Relaxed structures from a DFT study of Si on Mo's site at the 1/2⟨111⟩ edge dislocation in Mo (Im-3m)

They can include metastable forms and reference structures, such as a clean host or a free molecule. Learned potentials proposed many of the starting structures, and made any amorphous part.

The defect in the dipole's cell (Mo608Si), relaxed in PBEsol with the first 429 atoms held:
609
Lattice="39.4671 0 0 0.48 30.9928 -2.5555 0 0 7.6665" pbc="T T T"
Mo 0.737 15.525 -1.279
Mo 3.352 15.666 -1.283
Mo 16.553 15.688 -1.271
Mo 5.978 15.79 -1.285
Mo 13.926 15.808 -1.269
Mo 8.623 15.868 -1.281
Mo 11.278 15.875 -1.274
Mo 0.596 20.058 -1.292
Mo 3.249 20.169 -1.292
Mo 16.651 20.191 -1.264
Mo 5.921 20.255 -1.288
Mo 8.605 20.305 -1.281
Mo 11.294 20.31 -1.274
Mo 13.979 20.27 -1.267
Mo 39.84 24.508 -1.276
Mo 3.116 24.606 -1.279
Mo 16.776 24.633 -1.279
Mo 5.853 24.684 -1.278
Mo 8.585 24.732 -1.278
Mo 11.314 24.739 -1.277
Mo 14.043 24.704 -1.277
Mo 36.798 28.696 -1.271
Mo 39.632 28.833 -1.274
Mo 19.711 28.874 -1.284
Mo 2.982 28.958 -1.275
Mo 16.897 29.002 -1.282
Mo 5.782 29.067 -1.276
Mo 8.563 29.141 -1.276
Mo 14.105 29.103 -1.283
Mo 11.332 29.156 -1.281
Mo 7.921 9.15 -0.061
Mo 0.536 0.027 -0.001
Mo 17.433 0.123 -0.001
Mo 3.369 0.162 -0.002
Mo 6.193 0.287 -0.003
Mo 14.602 0.259 -0.001
Mo 8.998 0.365 -0.001
Mo 11.792 0.355 -0.001
Mo 26 4.092 0.002
Mo 28.751 4.053 -0.001
Mo 31.499 4.063 -0.003
Mo 34.255 4.121 -0.004
Mo 23.237 4.174 0.003
Mo 37.024 4.211 -0.005
Mo 0.342 4.321 -0.009
Mo 20.457 4.281 0.006
Mo 3.151 4.448 -0.015
Mo 17.654 4.41 0.012
Mo 6.005 4.602 -0.018
Mo 14.806 4.567 0.015
Mo 11.882 4.737 0
Mo 8.942 4.756 -0.001
Mo 26.061 8.509 -0.007
Mo 28.769 8.474 -0.003
Mo 31.477 8.481 0.001
Mo 34.185 8.527 0.005
Mo 23.36 8.578 -0.009
Mo 36.887 8.604 0.007
Mo 20.668 8.673 -0.008
Mo 39.581 8.703 0.005
Mo 2.783 8.817 0
Mo 17.996 8.785 -0.003
Mo 15.368 8.926 0.015
Mo 5.402 8.957 -0.021
Mo 10.372 9.237 0.008
Mo 36.768 13.08 0.011
Mo 20.845 13.179 -0.012
Mo 39.395 13.207 0.009
Mo 2.541 13.349 0.006
Mo 18.233 13.32 -0.008
Mo 5.145 13.5 0.004
Mo 15.631 13.474 -0.004
Mo 7.76 13.626 0.002
Mo 13.021 13.609 -0.001
Mo 10.391 13.67 0
Mo 39.271 17.75 -0.011
Mo 2.426 17.883 -0.013
Mo 5.066 17.995 -0.012
Mo 15.719 17.981 0.014
Mo 7.724 18.072 -0.007
Mo 10.396 18.096 0.002
Mo 13.065 18.064 0.01
Mo 39.064 22.264 -0.007
Mo 2.286 22.367 -0.008
Mo 15.813 22.448 0.007
Mo 4.986 22.452 -0.007
Mo 7.693 22.509 -0.004
Mo 10.401 22.529 0.001
Mo 13.109 22.507 0.004
Mo 38.8 26.642 0.008
Mo 2.124 26.756 0.004
Mo 4.898 26.854 0.002
Mo 7.657 26.924 0.001
Mo 10.407 26.95 0
Mo 13.156 26.926 -0.003
Mo 15.914 26.857 -0.004
Mo 35.763 30.797 -0.001
Mo 21.696 30.924 -0.001
Mo 38.594 30.931 -0.001
Mo 12.836 9.119 0.058
Mo 4.847 6.682 1.25
Mo 7.726 6.818 1.226
Mo 30.587 1.847 1.276
Mo 25.041 1.926 1.281
Mo 27.819 1.855 1.279
Mo 33.362 1.905 1.274
Mo 22.242 2.038 1.281
Mo 36.157 2.006 1.274
Mo 38.969 2.127 1.272
Mo 19.421 2.17 1.283
Mo 2.33 2.26 1.269
Mo 16.58 2.319 1.285
Mo 5.179 2.408 1.269
Mo 8.033 2.543 1.271
Mo 13.721 2.477 1.281
Mo 10.875 2.571 1.279
Mo 25.12 6.316 1.276
Mo 27.85 6.268 1.276
Mo 30.578 6.262 1.276
Mo 33.309 6.298 1.277
Mo 22.385 6.396 1.278
Mo 36.044 6.367 1.277
Mo 19.643 6.496 1.283
Mo 38.785 6.46 1.275
Mo 2.066 6.567 1.267
Mo 16.886 6.612 1.296
Mo 14.068 6.742 1.31
Mo 11.056 6.852 1.3
Mo 27.882 10.699 1.27
Mo 30.571 10.69 1.277
Mo 33.258 10.725 1.284
Mo 22.534 10.842 1.262
Mo 25.2 10.752 1.264
Mo 35.934 10.801 1.29
Mo 38.594 10.906 1.29
Mo 1.764 11.03 1.288
Mo 19.887 10.957 1.265
Mo 17.268 11.093 1.27
Mo 4.369 11.178 1.281
Mo 14.681 11.264 1.281
Mo 6.945 11.353 1.271
Mo 12.107 11.42 1.286
Mo 9.524 11.462 1.274
Mo 38.463 15.43 1.279
Mo 1.608 15.573 1.275
Mo 17.425 15.642 1.284
Mo 4.225 15.71 1.271
Mo 6.857 15.822 1.271
Mo 14.804 15.772 1.287
Mo 9.509 15.879 1.276
Mo 12.163 15.86 1.284
Mo 1.477 20.097 1.264
Mo 4.138 20.201 1.263
Mo 14.872 20.248 1.29
Mo 6.814 20.276 1.27
Mo 9.502 20.311 1.276
Mo 12.19 20.302 1.284
Mo 1.288 24.542 1.279
Mo 4.029 24.635 1.277
Mo 6.765 24.704 1.276
Mo 9.495 24.739 1.278
Mo 12.223 24.732 1.278
Mo 14.953 24.684 1.278
Mo 37.745 28.743 1.284
Mo 1.106 28.876 1.282
Mo 3.917 28.997 1.28
Mo 17.833 28.961 1.272
Mo 6.712 29.097 1.28
Mo 12.255 29.145 1.275
Mo 15.033 29.074 1.272
Mo 9.486 29.154 1.278
Mo 37.95 4.246 2.55
Mo 1.275 4.361 2.545
Mo 4.096 4.495 2.539
Mo 6.971 4.659 2.537
Mo 26.964 8.493 2.55
Mo 21.564 8.639 2.547
Mo 24.26 8.552 2.547
Mo 6.254 9.014 2.521
Mo 8.748 9.203 2.507
Mo 19.102 13.271 2.546
Mo 0.676 17.796 2.544
Mo 3.303 17.923 2.542
Mo 5.95 18.025 2.544
Mo 0.491 22.3 2.548
Mo 3.185 22.398 2.547
Mo 5.887 22.475 2.549
Mo 1.48 0.072 2.554
Mo 18.378 0.075 2.554
Mo 4.312 0.206 2.554
Mo 15.544 0.216 2.554
Mo 7.13 0.321 2.553
Mo 12.727 0.331 2.556
Mo 9.93 0.373 2.554
Mo 24.16 4.143 2.558
Mo 26.917 4.074 2.557
Mo 29.666 4.051 2.554
Mo 32.417 4.078 2.552
Mo 35.176 4.148 2.552
Mo 21.386 4.243 2.561
Mo 18.592 4.365 2.566
Mo 15.761 4.51 2.57
Mo 12.871 4.684 2.567
Mo 9.923 4.78 2.555
Mo 29.671 8.472 2.554
Mo 32.38 8.492 2.558
Mo 35.087 8.55 2.561
Mo 37.787 8.635 2.562
Mo 1.008 8.739 2.56
Mo 18.882 8.746 2.551
Mo 3.665 8.86 2.552
Mo 16.235 8.876 2.562
Mo 13.665 9.045 2.599
Mo 11.18 9.222 2.593
Mo 35.006 13.008 2.566
Mo 37.646 13.12 2.566
Mo 0.801 13.253 2.564
Mo 3.409 13.399 2.561
Mo 16.498 13.422 2.551
Mo 6.015 13.547 2.559
Mo 13.892 13.569 2.553
Mo 8.635 13.652 2.557
Mo 11.269 13.661 2.556
Mo 16.6 17.945 2.569
Mo 13.952 18.041 2.567
Mo 8.614 18.086 2.55
Mo 11.287 18.092 2.56
Mo 16.712 22.421 2.562
Mo 8.596 22.52 2.553
Mo 11.304 22.526 2.557
Mo 14.012 22.491 2.56
Mo 39.732 26.682 2.562
Mo 3.05 26.791 2.558
Mo 16.837 26.826 2.55
Mo 5.819 26.882 2.557
Mo 8.574 26.938 2.556
Mo 11.323 26.948 2.554
Mo 14.074 26.907 2.552
Mo 36.706 30.841 2.555
Mo 39.539 30.976 2.555
Mo 28.742 1.844 3.833
Mo 25.969 1.896 3.836
Mo 31.511 1.86 3.83
Mo 34.292 1.935 3.829
Mo 23.177 1.997 3.836
Mo 37.092 2.045 3.829
Mo 20.364 2.124 3.837
Mo 0.443 2.17 3.827
Mo 3.277 2.308 3.824
Mo 17.53 2.267 3.84
Mo 14.674 2.425 3.839
Mo 6.132 2.458 3.825
Mo 8.98 2.568 3.826
Mo 11.822 2.555 3.837
Mo 26.031 6.296 3.831
Mo 28.759 6.262 3.831
Mo 31.488 6.269 3.831
Mo 34.22 6.318 3.832
Mo 23.297 6.366 3.832
Mo 36.957 6.397 3.832
Mo 0.233 6.494 3.828
Mo 20.558 6.461 3.835
Mo 2.987 6.605 3.816
Mo 17.809 6.572 3.845
Mo 5.788 6.724 3.801
Mo 8.73 6.847 3.791
Mo 26.093 10.73 3.821
Mo 28.778 10.691 3.827
Mo 31.467 10.697 3.834
Mo 34.152 10.747 3.842
Mo 23.421 10.809 3.817
Mo 36.823 10.834 3.845
Mo 20.767 10.916 3.819
Mo 39.476 10.945 3.845
Mo 18.138 11.045 3.824
Mo 2.636 11.076 3.842
Mo 5.231 11.236 3.833
Mo 15.54 11.203 3.832
Mo 7.805 11.399 3.826
Mo 12.967 11.376 3.841
Mo 10.387 11.468 3.835
Mo 36.719 15.337 3.837
Mo 39.334 15.478 3.833
Mo 2.48 15.62 3.828
Mo 18.296 15.595 3.837
Mo 15.679 15.732 3.841
Mo 5.101 15.752 3.825
Mo 7.739 15.848 3.828
Mo 13.045 15.837 3.841
Mo 10.394 15.881 3.835
Mo 39.184 20.016 3.82
Mo 2.362 20.134 3.819
Mo 5.028 20.23 3.821
Mo 15.762 20.221 3.846
Mo 7.709 20.293 3.827
Mo 10.398 20.313 3.834
Mo 13.085 20.288 3.841
Mo 38.925 24.473 3.838
Mo 2.202 24.575 3.833
Mo 4.942 24.661 3.832
Mo 7.675 24.72 3.832
Mo 10.405 24.741 3.833
Mo 13.133 24.72 3.833
Mo 15.864 24.66 3.832
Mo 38.689 28.789 3.839
Mo 2.045 28.918 3.836
Mo 18.771 28.919 3.827
Mo 4.851 29.034 3.835
Mo 15.964 29.04 3.828
Mo 7.638 29.122 3.835
Mo 13.179 29.128 3.829
Mo 10.409 29.159 3.832
Mo 15.018 6.695 3.86
Mo 12.106 6.833 3.881
Mo 19.324 0.027 5.11
Mo 2.425 0.117 5.11
Mo 5.254 0.248 5.109
Mo 16.488 0.17 5.109
Mo 8.065 0.348 5.109
Mo 13.663 0.298 5.111
Mo 10.86 0.369 5.109
Mo 25.081 4.116 5.113
Mo 27.834 4.061 5.111
Mo 30.582 4.054 5.108
Mo 33.335 4.097 5.107
Mo 22.313 4.207 5.115
Mo 36.099 4.179 5.106
Mo 19.526 4.322 5.119
Mo 38.878 4.283 5.103
Mo 2.211 4.403 5.099
Mo 5.047 4.546 5.093
Mo 16.71 4.458 5.126
Mo 13.843 4.626 5.127
Mo 7.948 4.712 5.099
Mo 10.895 4.772 5.108
Mo 25.16 8.528 5.103
Mo 27.866 8.482 5.106
Mo 30.574 8.474 5.11
Mo 33.283 8.508 5.114
Mo 22.462 8.607 5.102
Mo 35.988 8.576 5.117
Mo 19.774 8.708 5.104
Mo 38.685 8.668 5.117
Mo 1.898 8.776 5.114
Mo 17.114 8.829 5.112
Mo 4.54 8.907 5.101
Mo 14.512 8.981 5.139
Mo 7.095 9.082 5.061
Mo 9.574 9.234 5.087
Mo 35.888 13.042 5.121
Mo 19.972 13.224 5.099
Mo 38.521 13.163 5.121
Mo 1.672 13.3 5.119
Mo 4.277 13.45 5.115
Mo 17.365 13.37 5.104
Mo 14.762 13.523 5.107
Mo 6.886 13.59 5.114
Mo 12.146 13.64 5.111
Mo 9.513 13.667 5.112
Mo 38.4 17.703 5.101
Mo 1.55 17.84 5.099
Mo 17.478 17.906 5.124
Mo 4.184 17.96 5.098
Mo 14.837 18.013 5.123
Mo 6.836 18.051 5.101
Mo 9.504 18.094 5.109
Mo 12.177 18.081 5.118
Mo 1.388 22.334 5.103
Mo 4.085 22.426 5.103
Mo 6.79 22.494 5.105
Mo 9.499 22.527 5.11
Mo 12.207 22.519 5.113
Mo 14.913 22.471 5.117
Mo 37.864 26.6 5.121
Mo 1.196 26.72 5.116
Mo 3.974 26.824 5.113
Mo 17.761 26.792 5.105
Mo 6.739 26.905 5.112
Mo 9.491 26.947 5.111
Mo 12.239 26.94 5.108
Mo 14.993 26.884 5.107
Mo 34.821 30.755 5.111
Mo 37.65 30.886 5.111
Mo 20.75 30.972 5.11
Mo 12.011 9.179 5.168
Mo 6.746 6.771 6.35
Mo 29.665 1.842 6.388
Mo 26.895 1.872 6.391
Mo 32.435 1.88 6.385
Mo 24.11 1.959 6.391
Mo 35.223 1.969 6.385
Mo 21.304 2.08 6.392
Mo 38.03 2.085 6.383
Mo 1.385 2.214 6.382
Mo 18.477 2.218 6.394
Mo 4.227 2.357 6.38
Mo 15.628 2.372 6.396
Mo 7.084 2.505 6.384
Mo 12.77 2.521 6.391
Mo 9.927 2.575 6.386
Mo 24.209 6.34 6.387
Mo 26.94 6.28 6.386
Mo 29.668 6.26 6.387
Mo 32.398 6.281 6.387
Mo 35.132 6.341 6.387
Mo 21.472 6.427 6.389
Mo 37.871 6.428 6.387
Mo 1.149 6.53 6.381
Mo 18.727 6.533 6.397
Mo 3.913 6.644 6.367
Mo 15.956 6.653 6.412
Mo 13.098 6.794 6.433
Mo 9.837 6.851 6.375
Mo 26.987 10.712 6.378
Mo 29.674 10.688 6.385
Mo 32.363 10.709 6.392
Mo 24.31 10.779 6.374
Mo 35.044 10.772 6.399
Mo 21.649 10.878 6.373
Mo 37.71 10.868 6.401
Mo 0.888 10.987 6.401
Mo 19.011 11 6.377
Mo 3.505 11.125 6.396
Mo 16.403 11.146 6.383
Mo 6.089 11.297 6.385
Mo 13.826 11.325 6.396
Mo 8.665 11.438 6.381
Mo 11.248 11.452 6.396
Mo 37.592 15.383 6.391
Mo 28.09 24.076 -1.378
Mo 19.164 15.545 -1.277
Mo 27.078 19.599 -1.289
Mo 29.648 19.553 -1.271
Mo 32.232 19.636 -1.267
Mo 24.508 19.774 -1.286
Mo 34.814 19.789 -1.278
Mo 37.426 19.931 -1.287
Mo 21.923 19.951 -1.276
Mo 19.301 20.084 -1.267
Mo 25.098 24.283 -1.308
Mo 22.279 24.423 -1.3
Mo 37.089 24.396 -1.263
Mo 19.521 24.542 -1.286
Mo 28.268 28.426 -1.284
Mo 31.106 28.44 -1.273
Mo 25.428 28.545 -1.285
Mo 33.955 28.557 -1.271
Mo 22.563 28.719 -1.286
Mo 31.388 24.157 -1.213
Mo 34.304 24.287 -1.244
Mo 26.379 21.901 -0.085
Mo 28.787 12.908 -0.006
Mo 31.46 12.921 0.004
Mo 23.47 13.048 -0.016
Mo 26.121 12.957 -0.012
Mo 34.121 12.981 0.009
Mo 28.8 17.337 -0.001
Mo 26.172 17.42 -0.004
Mo 31.421 17.374 -0.002
Mo 34.043 17.475 -0.004
Mo 23.564 17.562 -0.001
Mo 36.653 17.613 -0.007
Mo 20.963 17.723 0.005
Mo 18.351 17.862 0.011
Mo 28.828 21.784 -0.041
Mo 33.774 22.01 0.029
Mo 23.83 22.111 -0.027
Mo 36.392 22.145 0.006
Mo 21.19 22.256 -0.005
Mo 18.507 22.363 0.006
Mo 30.18 26.225 -0.006
Mo 27.263 26.264 -0.019
Mo 33.13 26.362 0.016
Mo 24.353 26.462 -0.016
Mo 35.991 26.513 0.017
Mo 21.5 26.628 -0.015
Mo 18.693 26.756 -0.008
Mo 30.144 30.629 -0.002
Mo 27.352 30.659 -0.001
Mo 32.947 30.687 0.001
Mo 24.54 30.773 -0.002
Mo 31.261 21.823 0.094
Mo 26.068 24.222 1.239
Mo 23.214 24.381 1.25
Mo 27.908 15.144 1.272
Mo 30.566 15.125 1.277
Mo 25.263 15.216 1.268
Mo 33.211 15.193 1.284
Mo 35.842 15.301 1.282
Mo 22.643 15.351 1.269
Mo 20.033 15.496 1.276
Mo 27.944 19.559 1.272
Mo 30.519 19.563 1.296
Mo 25.362 19.701 1.265
Mo 33.097 19.676 1.288
Mo 35.681 19.839 1.275
Mo 22.79 19.896 1.277
Mo 20.178 20.041 1.285
Mo 38.301 19.975 1.266
Mo 17.537 20.159 1.291
Mo 29.222 24.142 1.278
Mo 32.394 24.203 1.323
Mo 35.239 24.32 1.307
Mo 38.009 24.433 1.286
Mo 20.438 24.505 1.267
Mo 17.692 24.606 1.274
Mo 29.211 28.423 1.277
Mo 26.378 28.499 1.272
Mo 32.051 28.472 1.279
Mo 34.906 28.604 1.285
Mo 23.518 28.661 1.269
Mo 20.664 28.824 1.27
Mo 27.009 12.933 2.546
Mo 24.352 13.016 2.54
Mo 21.717 13.132 2.541
Mo 37.523 17.66 2.547
Mo 27.165 21.82 2.473
Mo 24.677 22.05 2.509
Mo 25.33 26.387 2.539
Mo 22.446 26.577 2.54
Mo 19.626 26.717 2.546
Mo 29.679 12.908 2.553
Mo 32.35 12.932 2.562
Mo 29.673 17.338 2.557
Mo 27.045 17.375 2.551
Mo 32.3 17.397 2.554
Mo 24.44 17.522 2.556
Mo 34.915 17.519 2.553
Mo 21.832 17.67 2.558
Mo 19.224 17.819 2.565
Mo 29.588 21.781 2.622
Mo 32.074 21.893 2.631
Mo 34.631 22.058 2.579
Mo 22.071 22.211 2.55
Mo 37.278 22.186 2.553
Mo 19.406 22.33 2.558
Mo 28.249 26.226 2.555
Mo 31.188 26.272 2.553
Mo 34.092 26.418 2.573
Mo 36.931 26.558 2.568
Mo 28.286 30.639 2.555
Mo 31.077 30.64 2.556
Mo 25.482 30.727 2.553
Mo 33.885 30.722 2.556
Mo 22.651 30.867 2.554
Mo 28.795 15.127 3.829
Mo 31.447 15.147 3.836
Mo 26.144 15.186 3.823
Mo 34.091 15.223 3.84
Mo 23.513 15.302 3.823
Mo 20.902 15.448 3.829
Mo 28.807 19.54 3.84
Mo 31.379 19.596 3.849
Mo 26.24 19.67 3.831
Mo 33.952 19.738 3.841
Mo 23.652 19.836 3.829
Mo 36.552 19.886 3.826
Mo 21.056 19.998 3.84
Mo 18.418 20.121 3.845
Mo 27.086 24.114 3.807
Mo 30.43 24.163 3.846
Mo 24.153 24.329 3.798
Mo 21.36 24.465 3.82
Mo 18.604 24.575 3.827
Mo 30.159 28.422 3.837
Mo 27.323 28.455 3.826
Mo 33.005 28.512 3.838
Mo 24.473 28.603 3.825
Mo 35.857 28.653 3.841
Mo 21.612 28.772 3.827
Mo 33.361 24.244 3.876
Mo 36.169 24.359 3.852
Si 27.971 21.731 5.031
Mo 27.898 12.92 5.103
Mo 30.57 12.91 5.111
Mo 25.235 12.983 5.097
Mo 33.236 12.957 5.119
Mo 22.594 13.092 5.095
Mo 27.92 17.349 5.11
Mo 30.552 17.344 5.11
Mo 33.173 17.434 5.11
Mo 25.299 17.459 5.107
Mo 22.699 17.619 5.111
Mo 35.785 17.565 5.106
Mo 20.094 17.772 5.118
Mo 25.536 21.994 5.053
Mo 35.51 22.105 5.12
Mo 22.953 22.163 5.097
Mo 38.163 22.224 5.108
Mo 20.292 22.293 5.112
Mo 17.615 22.394 5.116
Mo 29.221 26.212 5.101
Mo 26.285 26.324 5.09
Mo 32.164 26.315 5.133
Mo 23.399 26.521 5.094
Mo 35.044 26.467 5.128
Mo 20.558 26.675 5.099
Mo 29.214 30.628 5.111
Mo 26.418 30.69 5.109
Mo 32.01 30.657 5.111
Mo 23.598 30.817 5.11
Mo 30.395 21.817 5.178
Mo 32.914 21.956 5.164
Mo 29.679 15.124 6.389
Mo 27.025 15.158 6.38
Mo 32.331 15.165 6.393
Mo 24.391 15.262 6.378
Mo 34.968 15.261 6.394
Mo 21.771 15.397 6.382
